Relaxed surfaces of Mo3Rh4 (P21/m)

Miller indices refer to the conventional cell with roughly a = 4.8 Å, b = 4.4 Å, c = 9.9 Å, beta = 103.9°. A slab's termination, or an adsorbate's site, needn't be the most stable one. Unless it was free, the lattice is the bulk crystal's, which may come from another functional.

A (11-5) slab (36 Mo and 48 Rh atoms), relaxed in r2SCAN:
84
Lattice="6.4904 0 0 2.9969 17.4295 0 0 0 25.3088" pbc="T T F"
Mo 2.473 12.662 7.545
Rh 7.254 10.733 7.635
Rh 6.37 13.257 7.685
Rh 4.616 11.146 7.891
Mo 5.494 8.559 7.984
Rh 3.766 6.627 8.06
Mo 2.714 9.11 8.156
Rh 7.554 6.927 8.394
Mo 1.901 4.417 8.491
Rh 6.681 2.435 8.602
Mo 5.613 4.925 8.659
Rh 4.826 0.21 8.894
Rh 4.009 2.782 8.865
Mo 6.153 15.477 9.139
Mo 2.166 0.761 9.204
Rh 4.295 13.444 9.32
Rh 3.542 15.991 9.333
Mo 2.576 11.281 9.601
Rh 8.164 13.856 9.588
Mo 6.335 11.788 9.833
Rh 7.256 9.223 9.859
Mo 5.504 7.071 10.135
Rh 4.588 9.598 10.13
Rh 3.665 5 10.337
Mo 2.83 7.585 10.285
Rh 1.924 2.891 10.593
Rh 1.066 5.43 10.654
Mo 0.128 0.716 10.812
Mo 5.795 3.414 10.889
Rh 3.949 1.231 11.127
Rh 7.851 16.118 11.065
Mo 6.081 14.024 11.36
Rh 5.193 16.564 11.405
Rh 4.322 11.934 11.617
Mo 3.422 14.482 11.595
Rh 8.117 12.336 11.922
Mo 2.524 9.791 11.963
Rh 7.26 7.702 12.124
Mo 6.372 10.276 12.161
Rh 5.468 5.612 12.408
Rh 4.598 8.153 12.435
Mo 3.668 3.451 12.604
Mo 2.84 6.104 12.705
Rh 1.911 1.402 12.874
Rh 1.041 3.943 12.901
Mo 3.134 16.709 13.148
Rh 5.74 1.853 13.185
Mo 6.982 17.194 13.346
Rh 7.879 14.648 13.387
Mo 6.084 12.503 13.714
Rh 5.184 15.05 13.692
Rh 4.312 10.421 13.904
Mo 3.425 12.961 13.949
Rh 2.559 8.325 14.181
Rh 8.146 10.867 14.244
Mo 7.204 6.141 14.42
Mo 6.381 8.839 14.497
Rh 5.443 4.125 14.655
Rh 4.585 6.664 14.716
Mo 3.679 1.97 15.024
Rh 2.844 4.556 14.972
Mo 1.005 2.485 15.173
Rh 4.918 17.387 15.179
Rh 5.743 0.332 15.45
Mo 3.17 15.197 15.476
Rh 7.832 13.129 15.72
Mo 6.93 15.704 15.708
Rh 5.964 10.994 15.976
Rh 5.21 13.541 15.988
Mo 4.343 8.794 16.105
Mo 3.353 11.508 16.17
Rh 2.5 6.773 16.444
Rh 1.683 9.345 16.415
Mo 0.896 4.63 16.65
Rh 6.318 7.12 16.707
Mo 4.608 5.138 16.818
Rh 5.446 2.629 16.914
Mo 3.795 0.446 17.153
Rh 2.743 2.928 17.249
Mo 1.015 0.996 17.324
Rh 4.89 15.839 17.418
Rh 3.136 13.728 17.624
Rh 8.742 16.252 17.674
Mo 7.033 14.323 17.764

A (112) slab (30 Mo and 40 Rh atoms), relaxed in r2SCAN with the first 26 atoms held:
70
Lattice="6.4904 0 0 -2.3591 12.5263 0 0 0 26.5984" pbc="T T F"
Mo 1.335 1.178 11.134
Rh 3.392 2.948 11.208
Mo 5.145 0.896 11.569
Rh 0.768 11.668 11.554
Mo 2.534 9.55 11.875
Rh -1.939 11.305 11.89
Rh 4.286 7.499 12.236
Mo -0.148 9.269 12.31
Rh -0.421 5.39 12.586
Rh 1.639 7.116 12.627
Mo 1.293 3.329 12.893
Mo 3.441 5.038 13.024
Rh 3.095 1.251 13.29
Rh 5.155 2.977 13.331
Mo 2.523 11.624 13.606
Rh 0.448 0.868 13.681
Rh 4.314 9.588 14.027
Mo -0.158 11.343 14.042
Mo -0.41 7.471 14.348
Rh 1.608 9.225 14.363
Rh 1.342 5.419 14.709
Mo 3.399 7.189 14.783
Rh 3.126 3.311 15.059
Rh 5.186 5.037 15.1
Mo 4.84 1.25 15.366
Mo 0.497 2.958 15.496
Rh 3.68 11.551 7.399
Mo 1.531 0.642 7.607
Rh 1.076 11.29 7.716
Rh -1.039 9.53 7.75
Mo 0.641 7.463 8.092
Mo 2.815 9.124 8.177
Rh 2.52 5.349 8.403
Rh 4.571 7.115 8.43
Mo 4.243 3.367 8.795
Rh -0.164 5 8.78
Rh 6.064 1.257 9.046
Mo 1.613 3.011 9.132
Rh 3.393 0.925 9.325
Mo -0.992 11.57 9.424
Rh 0.734 9.57 9.782
Mo 2.761 11.315 9.805
Rh 2.495 7.465 10.116
Rh 4.571 9.172 10.151
Mo 4.183 5.398 10.455
Mo -0.079 7.114 10.504
Rh -0.456 3.301 10.805
Rh 1.603 5.059 10.866
Rh 2.203 0.904 15.787
Rh 4.286 11.69 15.762
Mo -0.413 9.603 16.143
Rh 1.641 11.332 16.124
Rh 1.367 7.52 16.501
Mo 3.341 9.29 16.521
Mo 3.151 5.403 16.848
Rh -1.317 7.158 16.847
Rh 4.89 3.317 17.234
Mo 0.459 5.107 17.212
Rh 0.127 1.235 17.571
Rh 2.235 2.919 17.633
Mo 4.054 0.884 17.815
Mo -0.437 11.731 17.767
Rh 1.304 9.592 18.224
Rh 3.394 11.333 18.185
Mo 3.212 7.546 18.487
Rh -1.335 9.261 18.559
Mo 0.48 7.179 18.847
Rh 4.939 5.492 18.924
Mo 0.217 3.433 18.982
Rh 2.136 5.242 19.273

A (013) slab (24 Mo and 32 Rh atoms), relaxed in r2SCAN:
56
Lattice="4.7979 0 0 -2.3755 16.2438 0 0 0 24.7324" pbc="T T F"
Mo 0.846 13.734 7.622
Rh 1.618 11.226 7.681
Rh 1.626 6.223 7.885
Mo 0.769 8.68 7.87
Rh 1.586 1.109 8.243
Mo 0.778 3.591 8.214
Rh -1.569 14.679 8.389
Rh -0.814 12.131 8.578
Rh 3.315 9.496 8.67
Mo -0.845 6.937 9.001
Rh 3.251 4.341 9.056
Mo 3.911 1.798 9.346
Rh 0.821 15.475 9.527
Mo 1.691 12.946 9.762
Mo 0.728 10.375 9.946
Mo 0.832 5.225 10.143
Rh 1.626 7.835 10.052
Rh 1.55 2.629 10.396
Mo 0.84 0.05 10.549
Rh -0.764 13.715 10.81
Rh -1.563 11.149 10.992
Rh -0.796 8.588 11.145
Rh 3.192 6.063 11.338
Mo 3.976 3.465 11.481
Rh 3.224 0.91 11.723
Mo 1.627 14.619 11.94
Rh 0.827 11.99 12.162
Mo 1.678 9.443 12.271
Mo 0.745 6.8 12.461
Rh 1.596 4.254 12.571
Mo 0.795 1.624 12.792
Rh -0.802 15.334 13.01
Mo -1.553 12.778 13.251
Rh -0.769 10.181 13.394
Rh 3.218 7.656 13.587
Rh 3.985 5.095 13.741
Rh 3.187 2.528 13.922
Mo 1.582 16.194 14.184
Rh 0.873 13.615 14.336
Mo 1.591 11.019 14.589
Rh 0.797 8.409 14.681
Mo 1.695 5.869 14.787
Mo 0.732 3.298 14.97
Rh 1.602 0.769 15.205
Mo -1.488 14.446 15.387
Mo 3.268 9.307 15.731
Rh -0.828 11.903 15.677
Rh -0.892 6.748 16.063
Rh 3.236 4.113 16.155
Rh 3.992 1.565 16.343
Mo 1.644 12.653 16.519
Rh 0.836 15.134 16.49
Rh 0.797 10.021 16.847
Mo 1.653 7.563 16.862
Mo 1.577 2.51 17.111
Rh 0.805 5.017 17.051

A (014) slab (30 Mo and 40 Rh atoms), relaxed in r2SCAN:
70
Lattice="4.7979 0 0 -2.3755 19.9399 0 0 0 24.9183" pbc="T T F"
Rh 3.206 3.551 7.519
Mo 4.052 0.984 7.559
Mo 4.006 6.101 7.785
Rh 3.175 8.712 7.822
Mo -0.776 11.166 8.125
Rh -1.593 13.802 8.137
Rh -0.645 16.319 8.321
Rh 1.554 1.49 8.414
Rh -1.598 18.832 8.377
Mo 0.86 4.043 8.65
Rh 1.523 6.641 8.655
Mo 0.834 9.242 8.948
Rh 1.563 11.824 9.019
Mo 0.814 14.313 9.263
Mo 1.64 17.032 9.402
Rh 0.839 19.565 9.502
Mo 3.958 2.265 9.646
Rh 3.216 4.836 9.847
Mo -0.835 7.426 9.96
Rh 3.163 9.982 10.167
Rh -0.775 12.546 10.307
Rh -1.567 15.127 10.464
Rh -0.736 17.667 10.605
Mo 0.824 0.258 10.68
Rh 1.566 2.863 10.871
Mo 0.796 5.438 10.918
Rh 1.604 8 11.16
Mo 0.746 10.552 11.349
Mo 1.662 13.207 11.487
Rh 0.827 15.731 11.673
Mo 1.636 18.313 11.798
Rh 3.222 0.959 11.932
Mo 3.982 3.536 12.144
Rh 3.207 6.122 12.226
Rh -0.802 8.675 12.405
Rh 3.225 11.265 12.513
Rh -0.784 13.818 12.692
Mo -1.56 16.404 12.774
Rh -0.799 18.981 12.987
Mo 0.787 1.627 13.12
Rh 1.596 4.209 13.245
Mo 0.76 6.733 13.431
Mo 1.676 9.388 13.569
Rh 0.819 11.939 13.758
Mo 1.627 14.502 14
Rh 0.857 17.076 14.048
Mo 1.598 19.682 14.239
Rh 3.158 2.272 14.313
Rh 3.989 4.812 14.455
Rh 3.197 7.394 14.611
Rh -0.741 9.957 14.751
Mo 3.257 12.514 14.958
Rh -0.794 15.104 15.071
Mo -1.536 17.675 15.272
Rh 1.583 0.375 15.416
Mo 0.783 2.908 15.517
Mo 1.608 5.627 15.655
Rh 0.859 8.116 15.899
Mo 1.588 10.698 15.97
Rh 0.899 13.299 16.263
Mo 1.563 15.897 16.268
Rh 4.021 1.108 16.542
Rh 0.868 18.449 16.504
Rh 3.068 3.621 16.597
Rh 4.016 6.138 16.782
Mo 3.198 8.774 16.793
Rh -0.753 11.228 17.097
Mo -1.583 13.839 17.134
Rh -0.783 16.388 17.399
Mo -1.63 18.956 17.359
